Relaxed structures: P-6m2 WN(0001) on P63/mmc BaAgSb(0001)

6 cells of WN(0001) on 2 of BaAgSb(0001), with [10-10] along [2-1-10]; the film is strained by −1.7% and −1.7% in the plane and +1.4% along its normal. The learned potential PET-MAD placed the film on the substrate, for up to three pairs of terminations. DFT then relaxed up to 6 Å on each side of the interface, with the rest of the substrate held and the rest of the film rigid, and the same atoms of each slab alone.

The interface (10 Ag, 10 Ba, 24 N, 10 Sb and 24 W atoms), relaxed in r2SCAN+rVV10:
78
Lattice="-2.422 4.1951 0 -7.2661 -4.1951 0 0 0 48" pbc="T T F"
Ba -0.118 -0.065 6.606
Ag -4.78 -2.76 8.433
Sb -7.265 -1.396 8.393
Sb -2.412 -1.391 8.632
Ag -2.467 1.372 8.674
Ba -4.873 -0.014 10.799
Ba -7.244 -4.181 10.853
Sb -4.844 -2.797 13.14
Ag -7.266 -1.398 13.14
Ag -2.422 -1.398 13.14
Sb -2.422 1.398 13.14
Ba -4.844 0 15.442
Ba 0 0 15.442
Ag -4.844 -2.797 17.744
Sb -7.266 -1.398 17.744
Sb -2.422 -1.398 17.744
Ag -2.422 1.398 17.744
Ba -4.844 0 20.046
Ba 0 0 20.046
Sb -4.844 -2.797 22.348
Ag -7.266 -1.398 22.348
Ag -2.422 -1.398 22.348
Sb -2.422 1.398 22.348
Ba -4.834 0.005 24.68
Ba -0.023 -0.011 24.71
Sb -7.276 -1.401 26.921
Ag -4.851 -2.8 26.991
Sb -2.431 -1.403 26.999
Ag -2.387 1.42 27.15
Ba -4.909 -0.034 29.476
N -6.518 -2.824 31.563
N -4.1 -1.441 31.561
N -6.518 -0.035 31.561
N -1.693 -0.037 31.564
N -4.109 1.356 31.561
N -1.684 2.764 31.561
W -8.143 -0.038 32.731
W -0.872 1.359 32.716
W -3.294 2.761 32.731
W -5.719 -1.441 32.773
W -3.291 -0.039 32.773
W -5.719 1.363 32.779
N -6.534 -2.837 34.237
N -4.106 -1.431 34.238
N -6.535 -0.037 34.233
N -1.674 -0.031 34.237
N -4.099 1.37 34.233
N -1.682 2.761 34.234
W -8.139 -0.046 35.646
W -0.871 1.357 35.644
W -3.289 2.755 35.646
W -5.717 -1.442 35.654
W -3.29 -0.04 35.655
W -5.714 1.355 35.654
N -6.52 -2.841 37.091
N -4.098 -1.443 37.091
N -6.52 -0.045 37.091
N -1.676 -0.045 37.091
N -4.098 1.354 37.091
N -1.676 2.752 37.091
W -5.707 -1.442 38.556
W -8.129 -0.043 38.556
W -3.285 -0.043 38.556
W -5.707 1.355 38.556
W -0.863 1.355 38.556
W -3.285 2.753 38.556
N -6.515 -2.84 39.955
N -4.093 -1.442 39.955
N -6.515 -0.044 39.955
N -1.671 -0.044 39.955
N -4.093 1.355 39.955
N -1.671 2.753 39.955
W -5.708 -1.439 41.391
W -8.13 -0.04 41.391
W -3.285 -0.04 41.391
W -5.708 1.358 41.391
W -0.864 1.358 41.391
W -3.285 2.756 41.391

The strained slab of P-6m2 WN(0001) alone (24 N and 24 W atoms), relaxed in r2SCAN+rVV10:
48
Lattice="-2.422 4.1951 0 -7.2661 -4.1951 0 0 0 23.04" pbc="T T F"
N -6.54 -2.83 6.614
N -4.118 -1.432 6.614
N -6.54 -0.034 6.614
N -1.696 -0.034 6.614
N -4.118 1.365 6.614
N -1.696 2.763 6.614
W -5.727 -1.441 7.763
W -8.149 -0.043 7.763
W -3.305 -0.043 7.763
W -5.727 1.355 7.763
W -0.883 1.355 7.762
W -3.305 2.754 7.763
N -6.538 -2.834 9.284
N -4.115 -1.436 9.284
N -6.538 -0.037 9.284
N -1.694 -0.037 9.284
N -4.115 1.361 9.284
N -1.694 2.759 9.284
W -5.729 -1.438 10.683
W -8.151 -0.04 10.683
W -3.307 -0.04 10.683
W -5.729 1.359 10.683
W -0.885 1.359 10.683
W -3.307 2.757 10.683
N -6.536 -2.837 12.128
N -4.114 -1.439 12.128
N -6.535 -0.04 12.128
N -1.691 -0.04 12.128
N -4.114 1.358 12.128
N -1.691 2.756 12.128
W -5.723 -1.438 13.593
W -8.145 -0.039 13.593
W -3.301 -0.039 13.593
W -5.723 1.359 13.593
W -0.879 1.359 13.593
W -3.301 2.757 13.593
N -6.531 -2.836 14.992
N -4.109 -1.438 14.992
N -6.531 -0.039 14.992
N -1.687 -0.039 14.992
N -4.109 1.359 14.992
N -1.687 2.757 14.992
W -5.723 -1.435 16.428
W -8.145 -0.036 16.428
W -3.301 -0.036 16.428
W -5.723 1.362 16.428
W -0.879 1.362 16.428
W -3.301 2.76 16.428

The interface (10 Ag, 10 Ba, 24 N, 10 Sb and 24 W atoms), relaxed in r2SCAN+rVV10:
78
Lattice="-2.422 4.1951 0 -7.2661 -4.1951 0 0 0 50.4" pbc="T T F"
Ba -0.118 -0.065 7.444
Sb -7.265 -1.396 9.23
Ag -4.78 -2.76 9.27
Sb -2.412 -1.391 9.47
Ag -2.467 1.372 9.511
Ba -4.873 -0.014 11.636
Ba -7.244 -4.181 11.69
Sb -4.844 -2.797 13.977
Ag -7.266 -1.398 13.977
Ag -2.422 -1.398 13.977
Sb -2.422 1.398 13.977
Ba -4.844 0 16.279
Ba 0 0 16.279
Ag -4.844 -2.797 18.581
Sb -7.266 -1.398 18.581
Sb -2.422 -1.398 18.581
Ag -2.422 1.398 18.581
Ba -4.844 0 20.883
Ba 0 0 20.883
Sb -4.844 -2.797 23.185
Ag -7.266 -1.398 23.185
Ag -2.422 -1.398 23.185
Sb -2.422 1.398 23.185
Ba -4.832 0.007 25.46
Ba -0.022 -0.012 25.513
Ag -4.862 -2.806 27.719
Sb -7.278 -1.404 27.725
Sb -2.419 -1.396 27.791
Ag -2.385 1.421 27.906
Ba -4.91 -0.039 29.948
W -7.344 -1.431 33.145
W -2.513 -1.415 33.15
W -0.083 -0.031 33.146
W -4.935 -2.813 33.155
W -4.939 -0.014 33.232
W -2.511 1.362 33.155
N -5.759 -1.439 34.65
N -8.164 -0.025 34.622
N -0.894 1.378 34.614
N -3.32 2.776 34.623
N -3.295 -0.019 34.651
N -5.75 1.397 34.663
W -0.078 -0.039 36.046
W -4.938 -2.842 36.059
W -7.361 -1.428 36.056
W -2.493 -1.427 36.063
W -4.926 -0.033 36.058
W -2.501 1.374 36.053
N -5.726 -1.445 37.535
N -8.149 -0.047 37.539
N -3.305 -0.046 37.535
N -5.724 1.347 37.538
N -0.881 1.348 37.54
N -3.303 2.749 37.538
W -7.339 -1.448 38.971
W -4.917 -0.05 38.971
W -7.339 1.348 38.971
W -2.495 1.348 38.971
W -4.917 2.747 38.971
W -2.495 4.145 38.971
N -5.724 -1.449 40.363
N -8.146 -0.05 40.363
N -3.302 -0.05 40.363
N -5.724 1.348 40.363
N -0.88 1.348 40.363
N -3.302 2.746 40.363
W -7.338 -1.449 41.891
W -4.915 -0.05 41.891
W -7.337 1.348 41.891
W -2.493 1.348 41.891
W -4.915 2.746 41.891
W -2.493 4.145 41.891
N -5.724 -1.446 43.042
N -8.146 -0.048 43.042
N -3.302 -0.048 43.042
N -5.724 1.351 43.042
N -0.88 1.351 43.042
N -3.302 2.749 43.042

The strained slab of P-6m2 WN(0001) alone (24 N and 24 W atoms), relaxed in r2SCAN+rVV10:
48
Lattice="-2.422 4.1951 0 -7.2661 -4.1951 0 0 0 23.04" pbc="T T F"
W -4.952 -2.805 6.547
W -7.374 -1.407 6.547
W -2.53 -1.407 6.547
W -4.952 -0.009 6.547
W -0.108 -0.009 6.547
W -2.53 1.39 6.547
N -5.758 -1.408 8.01
N -8.18 -0.01 8.01
N -3.336 -0.01 8.01
N -5.758 1.388 8.01
N -0.914 1.388 8.01
N -3.337 2.787 8.01
W -4.947 -2.813 9.442
W -7.37 -1.414 9.442
W -2.526 -1.414 9.442
W -4.948 -0.016 9.442
W -0.104 -0.016 9.442
W -2.526 1.382 9.442
N -5.746 -1.429 10.925
N -8.168 -0.031 10.925
N -3.324 -0.031 10.925
N -5.746 1.367 10.925
N -0.902 1.367 10.925
N -3.324 2.766 10.925
W -4.937 -2.831 12.358
W -7.359 -1.433 12.358
W -2.515 -1.433 12.358
W -4.937 -0.035 12.358
W -0.093 -0.035 12.358
W -2.515 1.364 12.358
N -5.744 -1.433 13.751
N -8.166 -0.035 13.751
N -3.322 -0.035 13.751
N -5.744 1.364 13.751
N -0.9 1.363 13.751
N -3.322 2.762 13.751
W -4.935 -2.832 15.279
W -7.357 -1.433 15.279
W -2.513 -1.433 15.279
W -4.935 -0.035 15.279
W -0.091 -0.035 15.279
W -2.513 1.363 15.279
N -5.744 -1.431 16.429
N -8.166 -0.032 16.429
N -3.322 -0.032 16.429
N -5.744 1.366 16.429
N -0.9 1.366 16.429
N -3.322 2.764 16.429
